Relaxed structures: Cmcm ScGe(001) on Fm-3m MgO(100)

3 cells of ScGe(001) on 7 of MgO(100), with [100] along [001]; the film is strained by +4.4% and −3.0% in the plane and −0.8% along its normal. The learned potential PET-MAD placed the film on the substrate, for up to three pairs of terminations. DFT then relaxed up to 6 Å on each side of the interface, with the rest of the substrate held and the rest of the film rigid, and the same atoms of each slab alone.

The interface (21 Ge, 63 Mg, 63 O and 21 Sc atoms), relaxed in r2SCAN+rVV10:
168
Lattice="2.9591 2.9591 0 -11.8363 8.8772 0 0 0 44.8" pbc="T T F"
O -1.482 1.479 6.929
O 1.477 1.479 6.929
Mg -2.962 2.959 6.945
Mg -0.003 2.959 6.945
Mg 2.956 2.959 6.945
O -4.441 4.438 6.929
O -1.482 4.438 6.929
Mg -5.921 5.918 6.945
Mg -2.962 5.918 6.945
O -7.4 7.397 6.929
O -4.441 7.397 6.929
Mg -8.88 8.877 6.945
Mg -5.921 8.877 6.945
O -7.4 10.357 6.929
Mg -1.482 1.479 9.033
Mg 1.477 1.479 9.033
Mg -4.441 4.439 9.033
Mg -1.482 4.439 9.033
Mg -7.4 7.397 9.033
Mg -4.441 7.397 9.033
Mg -7.4 10.357 9.033
O -2.962 2.958 9.052
O -0.003 2.958 9.052
O 2.956 2.958 9.052
O -5.921 5.918 9.052
O -2.962 5.918 9.052
O -8.88 8.877 9.052
O -5.921 8.877 9.052
O -1.481 1.479 11.145
O 1.478 1.479 11.145
Mg -2.961 2.959 11.128
Mg -0.002 2.959 11.128
Mg 2.957 2.959 11.128
O -4.44 4.438 11.145
O -1.481 4.438 11.145
Mg -5.92 5.918 11.128
Mg -2.961 5.918 11.128
O -7.4 7.397 11.145
O -4.44 7.397 11.145
Mg -8.879 8.877 11.128
Mg -5.92 8.877 11.128
O -7.399 10.356 11.145
O 0 0 13.228
Mg -1.48 1.48 13.228
Mg 1.48 1.48 13.228
O -2.959 2.959 13.228
O 0 2.959 13.228
Mg -4.439 4.439 13.228
Mg -1.48 4.439 13.228
O -5.918 5.918 13.228
O -2.959 5.918 13.228
Mg -7.398 7.398 13.228
Mg -4.439 7.398 13.228
O -8.877 8.877 13.228
O -5.918 8.877 13.228
Mg -7.398 10.357 13.228
Mg 0 0 15.32
O -1.48 1.48 15.32
O 1.48 1.48 15.32
Mg -2.959 2.959 15.32
Mg 0 2.959 15.32
O -4.439 4.439 15.32
O -1.48 4.439 15.32
Mg -5.918 5.918 15.32
Mg -2.959 5.918 15.32
O -7.398 7.398 15.32
O -4.439 7.398 15.32
Mg -8.877 8.877 15.32
Mg -5.918 8.877 15.32
O -7.398 10.357 15.32
O 0 0 17.412
Mg -1.48 1.48 17.412
Mg 1.48 1.48 17.412
O -2.959 2.959 17.412
O 0 2.959 17.412
Mg -4.439 4.439 17.412
Mg -1.48 4.439 17.412
O -5.918 5.918 17.412
O -2.959 5.918 17.412
Mg -7.398 7.398 17.412
Mg -4.439 7.398 17.412
O -8.877 8.877 17.412
O -5.918 8.877 17.412
Mg -7.398 10.357 17.412
Mg 0.001 -0.001 19.521
O -1.478 1.478 19.515
Mg -2.955 2.955 19.522
Mg -0.001 2.96 19.514
O -4.438 4.438 19.504
O -1.485 4.444 19.512
Mg -5.921 5.921 19.507
Mg -2.953 5.912 19.503
O -7.4 7.399 19.514
O -4.436 7.395 19.504
Mg -8.878 8.878 19.516
Mg -5.919 8.878 19.51
O -10.35 10.35 19.517
O -7.397 10.356 19.513
Mg -1.483 1.483 21.612
O -2.989 2.988 21.637
O -0.003 2.962 21.573
Mg -4.435 4.435 21.559
O -5.894 5.894 21.596
O -2.956 5.915 21.649
Mg -7.399 7.399 21.626
Mg -4.427 7.386 21.585
O -5.939 8.898 21.596
Mg -10.345 10.345 21.636
Mg -7.395 10.354 21.594
O -8.844 11.803 21.636
Mg -1.495 4.454 21.651
O -8.873 8.873 21.669
Mg -0.013 2.972 23.601
O -4.43 7.388 23.558
O -1.46 1.461 23.663
O 1.466 1.493 23.677
O -1.495 4.454 23.693
O -7.4 7.399 23.683
Mg -5.851 8.809 23.667
Mg -0.027 0.027 23.815
Mg -2.981 5.939 23.823
Mg -5.967 5.966 23.762
Mg -2.907 2.907 23.91
Mg -8.875 8.875 23.86
O -7.31 10.268 24.115
O -4.499 4.497 24.254
Sc -7.035 9.991 26.315
Sc -4.738 4.734 26.421
Ge -4.688 7.643 26.426
Ge -9.777 9.775 26.572
Ge -2.772 2.763 26.722
Sc 0.077 2.873 26.959
Sc -6.673 6.668 28.369
Ge -8.594 8.588 28.415
Ge -3.681 6.633 28.452
Sc -8.661 11.616 28.536
Sc -1.774 4.727 28.592
Ge -1.701 1.693 28.65
Ge -4.911 7.864 30.343
Sc -4.854 4.846 30.393
Ge -9.83 9.825 30.387
Sc -6.81 9.762 30.372
Sc 0.102 2.849 30.456
Ge -2.964 2.958 30.468
Ge -1.695 1.684 32.274
Sc -1.764 4.721 32.275
Ge -3.668 6.615 32.274
Sc -6.696 6.694 32.275
Ge -8.6 8.588 32.274
Sc -8.668 11.626 32.275
Ge -2.932 2.926 34.126
Sc 0.099 2.852 34.117
Sc -4.832 4.825 34.117
Ge -4.904 7.858 34.126
Ge -9.836 9.831 34.126
Sc -6.805 9.757 34.117
Ge -1.687 1.683 36
Sc -1.738 4.687 36.021
Ge -3.66 6.614 36
Sc -6.67 6.66 36.021
Ge -8.592 8.587 36
Sc -8.642 11.591 36.021
Sc 0.098 2.857 37.795
Sc -4.834 4.83 37.795
Sc -6.806 9.761 37.795
Ge -2.764 2.752 37.99
Ge -4.737 7.684 37.99
Ge -9.669 9.657 37.99

The strained slab of Cmcm ScGe(001) alone (21 Ge and 21 Sc atoms), relaxed in r2SCAN+rVV10:
42
Lattice="2.9591 2.9591 0 -11.8363 8.8772 0 0 0 25.6" pbc="T T F"
Ge -2.741 2.728 7.046
Ge -4.714 7.66 7.046
Ge -9.646 9.633 7.046
Sc 0.116 2.832 7.258
Sc -4.816 4.804 7.258
Sc -6.789 9.736 7.258
Ge -1.692 1.681 9.044
Sc -1.738 4.686 9.029
Ge -3.665 6.612 9.044
Sc -6.67 6.659 9.029
Ge -8.597 8.585 9.044
Sc -8.643 11.591 9.029
Sc 0.106 2.84 10.937
Ge -2.932 2.921 10.935
Sc -4.826 4.812 10.937
Ge -4.904 7.853 10.935
Sc -6.798 9.744 10.937
Ge -9.836 9.825 10.935
Ge -1.683 1.666 12.8
Sc -1.752 4.704 12.8
Ge -3.656 6.598 12.8
Sc -6.684 6.676 12.8
Ge -8.587 8.571 12.8
Sc -8.656 11.608 12.8
Sc 0.112 2.835 14.642
Sc -4.82 4.808 14.642
Sc -6.793 9.739 14.642
Ge -2.92 2.909 14.651
Ge -4.892 7.841 14.651
Ge -9.824 9.814 14.651
Ge -1.675 1.665 16.526
Sc -1.726 4.669 16.547
Sc -6.657 6.642 16.547
Ge -3.648 6.597 16.526
Ge -8.579 8.57 16.526
Sc -8.63 11.574 16.547
Sc 0.11 2.839 18.321
Sc -4.821 4.812 18.321
Sc -6.794 9.744 18.321
Ge -2.752 2.735 18.516
Ge -4.725 7.667 18.516
Ge -9.657 9.64 18.516
